Relaxed structures from a DFT study of a free-standing (010) film of 6 cation layers cut from monoclinic (P21/c) Hf0.5Zr0.5O2; Hf and Zr in alternate planes, bare

They can include metastable forms, forms that only their symmetry keeps from distorting, and reference structures, such as a clean host or a free molecule. Many lattices were held, and may come from another functional. Learned potentials proposed many of the starting structures, and made any amorphous part.

A film (6 Hf, 24 O and 6 Zr atoms), relaxed in r2SCAN+rVV10:
36
Lattice="5.1073 0 0 0.8419 5.2008 0 0 0 28.8" pbc="T T F"
O 2.575 0.02 7.005
O 5.518 2.605 7.005
Zr 1.504 1.322 8.028
Hf 4.468 3.908 8.082
O 0.022 0.01 8.832
O 2.971 2.626 8.874
O 5.521 2.716 9.635
O 3.466 5.173 9.614
Hf 1.884 3.966 10.445
Zr 4.041 1.275 10.454
O 0.63 0.6 11.351
O 3.193 2.793 11.592
O 3.182 0.278 12.124
O 0.84 3.39 12.136
Zr 1.705 1.606 12.888
Hf 4.338 3.837 13.323
O 5.06 1.868 13.939
O 2.722 2.832 14.318
O 2.3 0.206 14.489
O 5.5 4.449 14.837
Zr 3.915 1.238 15.475
Hf 2.128 4.197 15.906
O 0.453 0.793 16.622
O 3.557 2.852 16.718
O 2.774 0.152 17.207
O 1.009 3.237 17.417
Zr 1.464 1.39 18.32
Hf 4.448 3.887 18.369
O 5.102 0.118 19.151
O 3.012 2.626 19.203
O 2.56 0.015 19.925
O 5.525 2.671 19.957
Hf 1.917 3.948 20.708
Zr 4.035 1.336 20.774
O 0.021 0.029 21.787
O 2.953 2.659 21.795
